Relaxed structures from a DFT study of SiH3 adsorbed on α-cristobalite SiO2(101) with 2.4 OSiMe3 and 2.4 OH per nm²

They can include metastable forms and reference structures, such as a clean host or a free molecule. Learned potentials proposed many of the starting structures, and made any amorphous part.

A slab (C12H51O64Si37, net moment 1 μB), relaxed in r2SCAN+rVV10 with the first 40 atoms held:
164
Lattice="12.8567 0 0 -2.0524 12.6918 0 0 0 29" pbc="T T F"
H 7.08 2.814 5
H 3.353 5.987 5
H -0.375 9.16 5
H 8.755 12.333 5
H 1.73 0.184 5.474
H 10.859 3.357 5.474
H 7.132 6.53 5.474
H 3.405 9.703 5.474
O 5.86 1.102 6.332
O 2.133 4.275 6.332
O 11.262 7.448 6.332
O 7.535 10.621 6.332
Si 6.589 2.542 6.355
Si 2.862 5.715 6.355
Si -0.866 8.888 6.355
Si 8.264 12.061 6.355
Si 2.254 0.294 6.843
O 9.267 0.518 6.773
Si 11.383 3.467 6.843
O 5.539 3.691 6.773
Si 7.656 6.64 6.843
O 1.812 6.864 6.773
Si 3.929 9.813 6.843
O 10.941 10.037 6.773
O 0 2.816 6.898
O 9.129 5.989 6.898
O 5.402 9.162 6.898
O 1.675 12.335 6.898
Si 5.232 0.017 7.345
O 2.383 1.84 7.29
Si 1.505 3.19 7.345
O 11.512 5.013 7.29
Si 10.634 6.363 7.345
O 7.785 8.186 7.29
Si 6.907 9.536 7.345
O 4.058 11.358 7.29
O 7.806 2.577 7.414
O 4.078 5.75 7.414
O 0.351 8.923 7.414
O 9.48 12.096 7.414
Si 9.104 1.725 7.83
Si 5.375 4.891 7.848
Si 1.647 8.066 7.843
O 10.412 2.67 7.866
O 6.681 5.844 7.866
O 2.956 9.015 7.867
Si 10.777 11.235 7.853
O -0.773 12.188 7.866
O 5.279 0.634 8.834
O 1.56 3.807 8.842
O 10.694 6.987 8.836
O 6.914 10.149 8.854
O 8.87 1.136 9.306
O 5.175 4.301 9.338
O 1.42 7.476 9.325
O 10.574 10.642 9.342
O 0.506 1.874 10.247
O 9.565 5.068 10.188
Si 4.836 0.2 10.322
Si 1.127 3.363 10.332
Si 10.234 6.537 10.316
O 5.821 8.245 10.259
O 2.116 11.419 10.259
Si 6.485 9.717 10.354
O 11.097 0.6 10.614
Si 9.602 1.182 10.737
O 3.594 6.917 10.71
O 7.345 3.764 10.764
Si 5.838 4.338 10.812
Si 2.098 7.514 10.788
O -0.123 10.106 10.778
Si -1.634 10.673 10.826
O 3.733 1.242 10.867
O 0.005 4.378 10.898
O 9.13 7.571 10.875
O 5.398 10.734 10.996
O 6.112 0.256 11.304
Si 12.552 0.897 11.255
O 9.679 2.69 11.326
O 2.38 3.425 11.348
Si 8.853 4.077 11.254
O 11.484 6.546 11.335
Si 5.07 7.238 11.282
O 7.756 9.737 11.348
Si 1.373 10.424 11.303
O 5.9 5.855 11.387
O 2.184 9.026 11.367
O -1.573 12.186 11.403
O 8.741 0.256 11.719
O 4.961 3.418 11.802
O 1.222 6.595 11.776
O 10.338 9.746 11.807
Si 3.619 2.516 11.856
Si -0.109 5.68 11.855
Si 8.997 8.843 11.87
Si 5.32 12.104 11.862
O 12.449 1.54 12.738
O 8.91 4.715 12.745
H 12.11 2.436 12.829
O 5.031 7.862 12.781
O 1.397 11.041 12.805
H 8.387 5.504 12.916
H 4.569 8.698 12.904
H 1.088 11.943 12.941
O 3.378 1.958 13.343
H 7.566 2.302 13.43
O -0.296 5.189 13.374
O 8.755 8.309 13.361
O 5.155 11.844 13.44
H -0.118 8.14 13.737
H 11.001 7.916 13.927
H 5.968 1.855 14.022
H 6.552 6.227 13.987
H 2.194 8.149 14.147
H 6.282 9.792 14.115
H 3.45 4.911 14.223
H 9.927 1.142 14.259
C 7.028 1.875 14.28
H 7.973 12.083 14.316
C -0.893 7.766 14.412
H 3.711 10.028 14.426
H 0.746 3.249 14.564
Si 7.684 0.175 14.679
H 4.954 4.152 14.746
C 9.551 0.258 14.778
Si -0.553 5.983 14.822
Si 7.976 8.102 14.812
Si 3.102 2.542 14.881
C 7.176 6.419 14.863
H 0.866 1.537 14.957
C 3.885 4.23 14.961
H 10.019 5.048 15.033
H 7.889 5.602 14.987
C 6.722 9.443 15.047
H 7.164 2.561 15.121
Si 2.738 9.14 15.102
C 1.272 2.525 15.186
H -0.866 8.393 15.306
H 1.858 6.208 15.383
H 7.186 10.3 15.538
C 10.928 5.032 15.636
H 11.242 3.987 15.723
H 6.506 6.388 15.727
H 5.908 9.092 15.687
H 9.892 0.313 15.816
H 1.659 9.913 15.769
H 3.631 0.337 15.863
H 3.771 4.69 15.944
C 0.952 5.924 15.917
C 3.892 1.374 16.092
H 4.977 1.455 16.106
H 1.054 2.744 16.234
H 9.926 7.459 16.248
C 9.192 8.26 16.212
H 9.725 9.213 16.162
H 3.828 12.018 16.152
C 4.897 12.205 16.256
H 1.115 4.946 16.366
H 10.696 5.389 16.642
H 5.374 11.275 16.565
H 0.814 6.644 16.73
H 7.081 0.24 17.063
H 3.529 1.586 17.102
H 8.632 8.245 17.152

A slab (C12H51O64Si37, net moment 1 μB), relaxed in r2SCAN+rVV10 with the first 40 atoms held:
164
Lattice="12.8567 0 0 -2.0524 12.6918 0 0 0 29" pbc="T T F"
H 7.08 2.814 5
H 3.353 5.987 5
H -0.375 9.16 5
H 8.755 12.333 5
H 1.73 0.184 5.474
H 10.859 3.357 5.474
H 7.132 6.53 5.474
H 3.405 9.703 5.474
O 5.86 1.102 6.332
O 2.133 4.275 6.332
O 11.262 7.448 6.332
O 7.535 10.621 6.332
Si 6.589 2.542 6.355
Si 2.862 5.715 6.355
Si -0.866 8.888 6.355
Si 8.264 12.061 6.355
Si 2.254 0.294 6.843
O 9.267 0.518 6.773
Si 11.383 3.467 6.843
O 5.539 3.691 6.773
Si 7.656 6.64 6.843
O 1.812 6.864 6.773
Si 3.929 9.813 6.843
O 10.941 10.037 6.773
O 0 2.816 6.898
O 9.129 5.989 6.898
O 5.402 9.162 6.898
O 1.675 12.335 6.898
Si 5.232 0.017 7.345
O 2.383 1.84 7.29
Si 1.505 3.19 7.345
O 11.512 5.013 7.29
Si 10.634 6.363 7.345
O 7.785 8.186 7.29
Si 6.907 9.536 7.345
O 4.058 11.358 7.29
O 7.806 2.577 7.414
O 4.078 5.75 7.414
O 0.351 8.923 7.414
O 9.48 12.096 7.414
Si 9.105 1.725 7.829
Si 1.647 8.067 7.84
O 10.412 2.671 7.866
Si 5.375 4.89 7.851
O 6.68 5.845 7.866
O 2.956 9.014 7.867
Si 10.777 11.235 7.854
O -0.773 12.188 7.865
O 5.294 0.619 8.841
O 1.56 3.815 8.835
O 10.691 6.996 8.831
O 6.902 10.146 8.857
O 8.874 1.133 9.302
O 5.18 4.296 9.341
O 1.408 7.479 9.322
O 10.576 10.649 9.347
O 0.464 1.894 10.228
O 9.506 5.104 10.172
Si 4.809 0.221 10.325
Si 1.093 3.381 10.316
Si 10.199 6.562 10.305
O 5.771 8.28 10.282
O 2.067 11.449 10.277
Si 6.453 9.745 10.363
O 11.073 0.596 10.665
Si 9.585 1.204 10.743
O 3.565 6.912 10.723
O 3.717 1.305 10.807
O 7.323 3.763 10.817
O -0.034 4.408 10.847
Si 5.821 4.353 10.825
Si 2.072 7.52 10.789
O 9.108 7.619 10.842
O -0.147 10.107 10.818
Si -1.651 10.692 10.839
O 5.377 10.784 10.99
Si 12.541 0.919 11.263
O 9.684 2.722 11.298
O 2.331 3.451 11.348
Si 8.842 4.1 11.257
O 11.438 6.56 11.338
Si 5.039 7.247 11.291
Si 1.355 10.432 11.322
O 6.049 0.265 11.357
O 5.897 5.88 11.367
O 2.172 9.034 11.363
O 7.717 9.761 11.367
O -1.576 12.211 11.402
O 8.686 0.316 11.726
Si 3.58 2.546 11.836
O 4.913 3.465 11.82
Si -0.148 5.689 11.83
O 1.178 6.614 11.773
O 10.299 9.785 11.82
Si 8.968 8.867 11.867
Si 5.285 12.135 11.887
O 12.479 1.585 12.738
O 8.954 4.735 12.746
H 12.178 2.496 12.827
O 4.99 7.837 12.803
O 1.402 11.034 12.83
H 8.441 5.524 12.941
H 4.395 8.575 12.971
H 1.135 11.948 12.973
O 3.322 1.94 13.293
O -0.329 5.163 13.339
O 8.734 8.299 13.347
H 7.885 2.331 13.467
O 5.167 11.873 13.473
H -0.052 8.189 13.752
H 11.076 7.879 13.931
H 6.569 6.153 13.984
H 8.046 11.86 13.982
H 10.22 0.911 14.144
H 6.292 1.944 14.111
H 6.21 9.708 14.104
H 2.538 8.465 14.196
C 7.363 1.902 14.324
C -0.811 7.763 14.415
C 9.778 0.018 14.59
Si 7.911 0.152 14.66
H 0.877 3.207 14.693
Si -0.401 5.987 14.791
Si 7.956 8.07 14.796
Si 3.096 2.135 14.924
H 3.86 4.485 14.904
H 2.057 6.178 14.925
C 7.2 6.365 14.85
H 0.722 1.484 15.006
H 7.935 5.566 14.966
C 6.662 9.374 15.036
H 3.483 10.551 15.028
H 4.598 0.203 15.223
H 7.565 2.551 15.181
C 1.288 2.378 15.271
H 10.209 5.09 15.292
H -0.816 8.366 15.325
H 5.177 3.415 15.374
Si 2.654 9.376 15.362
C 4.107 3.594 15.487
H 7.104 10.242 15.526
H 0.869 12.433 15.493
C 1.261 5.933 15.631
H 8.159 12.589 15.586
C 3.659 0.529 15.673
H 6.544 6.316 15.725
H 5.861 9 15.68
C 11.179 5.078 15.792
H 11.483 4.032 15.894
H 1.315 9.752 15.876
H 1.486 4.964 16.073
H 9.704 9.206 16.124
H 9.928 7.454 16.205
C 9.183 8.248 16.183
H 1.125 2.586 16.333
C 5.247 12.341 16.347
H 1.294 6.679 16.431
H 3.912 3.827 16.537
H 4.186 12.543 16.489
H 5.423 11.29 16.575
H 3.804 0.601 16.754
H 11.062 5.487 16.798
H 7.847 0.246 17.083
H 8.641 8.224 17.134

A slab (C12H51O64Si37, net moment 1 μB), relaxed in r2SCAN+rVV10 with the first 40 atoms held:
164
Lattice="12.8567 0 0 -2.0524 12.6918 0 0 0 29" pbc="T T F"
H 7.08 2.814 5
H 3.353 5.987 5
H -0.375 9.16 5
H 8.755 12.333 5
H 1.73 0.184 5.474
H 10.859 3.357 5.474
H 7.132 6.53 5.474
H 3.405 9.703 5.474
O 5.86 1.102 6.332
O 2.133 4.275 6.332
O 11.262 7.448 6.332
O 7.535 10.621 6.332
Si 6.589 2.542 6.355
Si 2.862 5.715 6.355
Si -0.866 8.888 6.355
Si 8.264 12.061 6.355
Si 2.254 0.294 6.843
O 9.267 0.518 6.773
Si 11.383 3.467 6.843
O 5.539 3.691 6.773
Si 7.656 6.64 6.843
O 1.812 6.864 6.773
Si 3.929 9.813 6.843
O 10.941 10.037 6.773
O 0 2.816 6.898
O 9.129 5.989 6.898
O 5.402 9.162 6.898
O 1.675 12.335 6.898
Si 5.232 0.017 7.345
O 2.383 1.84 7.29
Si 1.505 3.19 7.345
O 11.512 5.013 7.29
Si 10.634 6.363 7.345
O 7.785 8.186 7.29
Si 6.907 9.536 7.345
O 4.058 11.358 7.29
O 7.806 2.577 7.414
O 4.078 5.75 7.414
O 0.351 8.923 7.414
O 9.48 12.096 7.414
Si 9.104 1.725 7.83
Si 5.375 4.891 7.849
Si 1.647 8.066 7.843
O 10.412 2.67 7.866
O 6.681 5.844 7.866
O 2.956 9.014 7.867
Si 10.777 11.235 7.853
O -0.773 12.188 7.866
O 5.28 0.633 8.835
O 1.561 3.807 8.841
O 10.694 6.987 8.836
O 6.914 10.148 8.854
O 8.869 1.136 9.305
O 5.175 4.3 9.339
O 1.419 7.476 9.325
O 10.574 10.642 9.342
O 0.506 1.873 10.245
O 9.563 5.067 10.186
Si 4.837 0.199 10.322
Si 1.126 3.362 10.332
Si 10.233 6.536 10.315
O 5.821 8.245 10.26
O 2.116 11.419 10.259
Si 6.485 9.717 10.355
O 11.096 0.6 10.614
Si 9.602 1.182 10.737
O 3.594 6.917 10.71
O 7.344 3.764 10.766
Si 5.837 4.338 10.813
Si 2.097 7.513 10.788
O -0.124 10.107 10.778
Si -1.635 10.673 10.826
O 3.733 1.242 10.865
O 0.004 4.377 10.896
O 9.13 7.57 10.874
O 5.398 10.733 10.997
O 6.112 0.255 11.305
Si 12.551 0.897 11.255
O 9.679 2.69 11.326
O 2.379 3.424 11.348
Si 8.853 4.077 11.254
O 11.483 6.544 11.335
Si 5.069 7.239 11.283
O 7.756 9.737 11.348
Si 1.373 10.424 11.303
O 5.899 5.855 11.388
O 2.183 9.025 11.368
O -1.574 12.186 11.404
O 8.74 0.256 11.719
O 4.959 3.418 11.802
O 1.221 6.594 11.776
O 10.338 9.745 11.807
Si 3.618 2.515 11.855
Si -0.11 5.678 11.854
Si 8.997 8.842 11.87
Si 5.32 12.104 11.863
O 12.449 1.542 12.737
O 8.912 4.715 12.745
H 12.112 2.439 12.827
O 5.03 7.862 12.782
O 1.397 11.042 12.805
H 8.391 5.506 12.915
H 4.567 8.698 12.905
H 1.089 11.944 12.94
O 3.377 1.954 13.341
H 7.563 2.304 13.436
O -0.297 5.186 13.373
O 8.755 8.307 13.36
O 5.158 11.843 13.441
H -0.117 8.137 13.737
H 11.002 7.912 13.928
H 5.968 1.851 14.027
H 6.551 6.223 13.987
H 6.285 9.792 14.117
H 9.929 1.131 14.232
H 3.466 4.897 14.245
H 2.191 8.155 14.152
C 7.027 1.873 14.285
H 7.977 12.074 14.337
C -0.891 7.763 14.413
H 3.712 10.032 14.428
H 0.749 3.244 14.566
Si 7.688 0.174 14.68
C 9.554 0.261 14.775
H 4.963 4.127 14.771
Si -0.549 5.979 14.822
Si 7.976 8.098 14.812
Si 3.102 2.525 14.883
C 7.176 6.415 14.861
H 0.861 1.531 14.957
C 3.893 4.208 14.98
H 10.023 5.046 15.038
H 7.889 5.598 14.985
C 6.723 9.439 15.048
H 7.163 2.558 15.127
Si 2.736 9.147 15.105
C 1.271 2.516 15.187
H -0.863 8.389 15.307
H 1.864 6.2 15.372
H 7.186 10.294 15.544
C 10.933 5.029 15.639
H 11.247 3.984 15.724
H 6.507 6.384 15.727
H 5.907 9.087 15.684
H 3.63 0.307 15.834
H 9.895 0.344 15.811
H 1.658 9.922 15.77
C 0.96 5.919 15.911
H 3.774 4.663 15.966
C 3.885 1.341 16.083
H 4.97 1.425 16.106
H 1.054 2.735 16.235
H 9.927 7.453 16.246
C 9.193 8.255 16.211
H 9.726 9.207 16.161
H 3.839 12.009 16.159
C 4.907 12.202 16.26
H 1.122 4.941 16.361
H 10.705 5.385 16.645
H 5.39 11.275 16.569
H 0.827 6.641 16.723
H 7.09 0.239 17.065
H 3.514 1.534 17.093
H 8.634 8.239 17.151

A slab (C12H51O64Si37, net moment 1 μB), relaxed in r2SCAN+rVV10 with the first 40 atoms held:
164
Lattice="12.8567 0 0 -2.0524 12.6918 0 0 0 29" pbc="T T F"
H 7.08 2.814 5
H 3.353 5.987 5
H -0.375 9.16 5
H 8.755 12.333 5
H 1.73 0.184 5.474
H 10.859 3.357 5.474
H 7.132 6.53 5.474
H 3.405 9.703 5.474
O 5.86 1.102 6.332
O 2.133 4.275 6.332
O 11.262 7.448 6.332
O 7.535 10.621 6.332
Si 6.589 2.542 6.355
Si 2.862 5.715 6.355
Si -0.866 8.888 6.355
Si 8.264 12.061 6.355
Si 2.254 0.294 6.843
O 9.267 0.518 6.773
Si 11.383 3.467 6.843
O 5.539 3.691 6.773
Si 7.656 6.64 6.843
O 1.812 6.864 6.773
Si 3.929 9.813 6.843
O 10.941 10.037 6.773
O 0 2.816 6.898
O 9.129 5.989 6.898
O 5.402 9.162 6.898
O 1.675 12.335 6.898
Si 5.232 0.017 7.345
O 2.383 1.84 7.29
Si 1.505 3.19 7.345
O 11.512 5.013 7.29
Si 10.634 6.363 7.345
O 7.785 8.186 7.29
Si 6.907 9.536 7.345
O 4.058 11.358 7.29
O 7.806 2.577 7.414
O 4.078 5.75 7.414
O 0.351 8.923 7.414
O 9.48 12.096 7.414
Si 9.103 1.72 7.842
Si 5.376 4.892 7.848
Si 1.649 8.069 7.839
O 10.41 2.671 7.867
O 6.682 5.844 7.866
O 2.958 9.016 7.865
Si 10.777 11.235 7.851
O -0.773 12.188 7.866
O 5.266 0.639 8.835
O 1.528 3.818 8.842
O 10.667 6.992 8.831
O 6.968 10.147 8.843
O 8.887 1.125 9.324
O 5.171 4.305 9.338
O 1.428 7.497 9.327
O 10.568 10.642 9.339
O 0.408 1.919 10.222
O 2.07 11.428 10.228
Si 4.794 0.206 10.315
Si 1.073 3.39 10.334
O 9.541 5.107 10.255
Si 10.212 6.579 10.322
O 5.849 8.249 10.252
Si 6.495 9.729 10.327
O 3.61 6.96 10.709
O 11.051 0.58 10.752
Si 9.557 1.183 10.79
O 7.328 3.77 10.781
Si 5.822 4.343 10.817
Si 2.113 7.549 10.786
O -0.146 10.092 10.796
Si -1.644 10.695 10.823
O 5.38 10.779 10.841
O 3.691 1.244 10.868
O -0.019 4.422 10.934
O 9.121 7.636 10.868
O 6.054 0.251 11.321
Si 12.545 0.915 11.273
O 9.65 2.699 11.347
O 2.335 3.42 11.341
Si 8.828 4.091 11.297
O 11.489 6.625 11.305
Si 5.088 7.258 11.285
Si 1.351 10.442 11.3
O 5.884 5.857 11.398
O 2.182 9.057 11.38
O 7.717 9.78 11.38
O -1.539 12.221 11.357
O 8.654 0.282 11.777
O 4.927 3.42 11.789
O 1.24 6.622 11.763
O 10.299 9.82 11.824
Si 5.264 12.065 11.816
Si 3.58 2.525 11.851
Si -0.121 5.754 11.851
Si 8.974 8.892 11.883
O 12.579 1.551 12.761
O 8.87 4.689 12.803
O 5.061 7.888 12.781
O 1.379 11.107 12.782
H 4.738 8.788 12.892
H 0.998 11.986 12.885
H 12.07 2.345 12.954
H 8.427 5.525 12.976
O 5.044 11.549 13.32
O 3.348 1.993 13.352
O -0.332 5.392 13.402
O 8.738 8.333 13.364
H -0.001 8.47 13.463
H 11.156 8.196 13.844
H 5.774 1.642 13.927
H 7.533 1.798 13.9
H 8.271 12.275 13.897
H 3.871 4.947 14.199
C -0.689 8.115 14.236
H 6.626 10.075 14.337
H 0.874 3.64 14.361
H 6.77 6.16 14.384
C 6.685 1.424 14.484
H 10.545 2.556 14.482
H 2.212 6.803 14.559
H 9.908 12.403 14.553
H 5.219 3.948 14.739
Si -0.216 6.388 14.742
Si 4.862 12.297 14.794
C 8.847 12.47 14.805
Si 3.118 2.669 14.863
C 4.176 4.202 14.94
Si 8.103 8.177 14.89
H 0.78 2.013 15.033
H 5.71 8.742 15.038
C 1.305 2.968 15.103
H 8.322 5.67 15.104
C 7.531 6.421 15.126
H -0.598 8.803 15.08
C 6.642 9.303 15.105
H 2.572 11.425 15.105
H 6.673 1.991 15.417
C 1.537 6.487 15.358
Si 10.483 1.467 15.499
H 8.603 11.694 15.532
H 6.12 12.141 15.562
H 10.498 5.557 15.657
H 3.801 10.324 15.726
C 3.508 11.375 15.663
H 1.909 5.551 15.768
H 4.129 4.679 15.922
H 9.815 9.628 15.929
H 3.097 0.492 16.033
C 11.529 5.605 16.011
H 1.114 3.379 16.097
H 7.045 6.346 16.104
H 1.59 7.243 16.148
C 9.405 8.637 16.137
H 6.672 9.802 16.076
H 4.678 1.256 16.222
C 3.609 1.447 16.174
H 11.856 4.579 16.196
H 10.233 7.932 16.168
H 11.361 1.826 16.648
H 3.337 11.736 16.678
H 11.542 6.139 16.964
H 3.296 1.841 17.145
H 8.951 8.665 17.132

A slab (C12H51O64Si37, net moment 1 μB), relaxed in r2SCAN+rVV10 with the first 40 atoms held:
164
Lattice="12.8567 0 0 -2.0524 12.6918 0 0 0 29" pbc="T T F"
H 7.08 2.814 5
H 3.353 5.987 5
H -0.375 9.16 5
H 8.755 12.333 5
H 1.73 0.184 5.474
H 10.859 3.357 5.474
H 7.132 6.53 5.474
H 3.405 9.703 5.474
O 5.86 1.102 6.332
O 2.133 4.275 6.332
O 11.262 7.448 6.332
O 7.535 10.621 6.332
Si 6.589 2.542 6.355
Si 2.862 5.715 6.355
Si -0.866 8.888 6.355
Si 8.264 12.061 6.355
Si 2.254 0.294 6.843
O 9.267 0.518 6.773
Si 11.383 3.467 6.843
O 5.539 3.691 6.773
Si 7.656 6.64 6.843
O 1.812 6.864 6.773
Si 3.929 9.813 6.843
O 10.941 10.037 6.773
O 0 2.816 6.898
O 9.129 5.989 6.898
O 5.402 9.162 6.898
O 1.675 12.335 6.898
Si 5.232 0.017 7.345
O 2.383 1.84 7.29
Si 1.505 3.19 7.345
O 11.512 5.013 7.29
Si 10.634 6.363 7.345
O 7.785 8.186 7.29
Si 6.907 9.536 7.345
O 4.058 11.358 7.29
O 7.806 2.577 7.414
O 4.078 5.75 7.414
O 0.351 8.923 7.414
O 9.48 12.096 7.414
Si 9.104 1.723 7.833
Si 5.377 4.892 7.847
Si 1.648 8.068 7.84
O 10.411 2.671 7.866
O 6.681 5.845 7.866
O 2.957 9.016 7.865
Si 10.778 11.235 7.854
O -0.774 12.19 7.865
O 5.278 0.632 8.837
O 1.529 3.801 8.849
O 10.676 7.002 8.828
O 6.929 10.151 8.847
O 8.88 1.124 9.308
O 5.182 4.295 9.334
O 1.431 7.485 9.325
O 10.587 10.639 9.345
O 9.605 5.068 10.21
O 2.124 11.403 10.245
Si 4.84 0.184 10.323
O 0.496 1.881 10.293
Si 10.248 6.549 10.316
O 5.871 8.227 10.265
Si 6.505 9.711 10.343
Si 1.127 3.366 10.355
O 11.099 0.579 10.643
Si 9.602 1.164 10.746
O 7.374 3.766 10.735
O 3.63 6.933 10.679
Si 5.863 4.323 10.799
Si 2.133 7.522 10.777
O -0.11 10.097 10.789
Si -1.62 10.667 10.829
O 3.732 1.213 10.887
O 9.138 7.564 10.902
O 0.021 4.372 10.972
O 5.399 10.722 10.954
O 6.114 0.237 11.309
Si 12.553 0.882 11.287
O 9.689 2.674 11.328
O 2.414 3.426 11.328
Si 8.875 4.068 11.256
O 11.532 6.59 11.288
Si 5.101 7.225 11.278
O 7.774 9.758 11.336
Si 1.389 10.42 11.307
O 5.913 5.833 11.389
O 2.205 9.024 11.38
O -1.555 12.179 11.407
O 8.732 0.243 11.732
Si 3.64 2.508 11.85
O 5 3.381 11.78
O 1.275 6.588 11.763
O 10.346 9.745 11.809
Si -0.087 5.724 11.86
Si 8.999 8.853 11.876
Si 5.32 12.071 11.851
O 12.448 1.492 12.786
O 8.92 4.681 12.756
O 5.049 7.829 12.784
O 1.425 11.054 12.801
H 12.073 2.371 12.897
H 8.453 5.505 12.924
H 4.656 8.698 12.913
H 1.08 11.944 12.931
O 3.401 1.994 13.354
O -0.309 5.369 13.412
O 8.721 8.342 13.367
O 5.147 11.724 13.41
H -0.018 8.457 13.478
H 7.701 2.176 13.595
H 11.137 8.13 13.809
H 6.019 1.779 13.949
H 3.807 4.989 14.111
H 9.935 0.391 14.234
C -0.718 8.082 14.23
C 7.036 1.735 14.343
H 6.8 6.08 14.326
H 6.39 9.891 14.3
H 0.904 3.569 14.412
H 5.211 4.057 14.631
H 2.201 6.844 14.651
Si 5.498 12.68 14.738
Si -0.227 6.367 14.752
Si 3.188 2.691 14.855
C 4.166 4.278 14.859
Si 8.06 8.131 14.872
H 8.367 5.626 15.037
H 0.872 1.926 15.05
C 1.365 2.897 15.136
C 7.553 6.351 15.074
H -0.676 8.774 15.074
C 6.543 9.182 15.113
C 7.33 12.678 15.084
H 7.086 2.373 15.23
H 5.65 8.559 15.184
H 7.728 11.687 15.303
C 1.511 6.459 15.406
H 10.476 5.541 15.649
H 1.689 9.971 15.63
H 4.133 4.778 15.83
H 1.887 5.499 15.755
H 9.593 0.626 15.946
H 3.457 11.916 15.856
H 3.424 0.52 16.02
C 11.505 5.585 16.01
H 7.068 6.243 16.049
H 9.668 9.652 15.971
H 6.634 9.75 16.04
C 3.835 1.526 16.148
H 4.92 1.453 16.142
H 1.17 3.287 16.139
C 9.326 8.628 16.144
C 4.51 11.957 16.137
H 11.83 4.56 16.204
H 10.2 7.98 16.153
H 1.532 7.151 16.254
H 4.832 10.94 16.363
H 11.513 6.125 16.959
H 4.592 12.552 17.05
H 3.53 1.874 17.139
H 8.871 8.593 17.138
Si 1.432 10.09 17.085
H 0.195 9.365 17.476
H 2.589 9.629 17.89
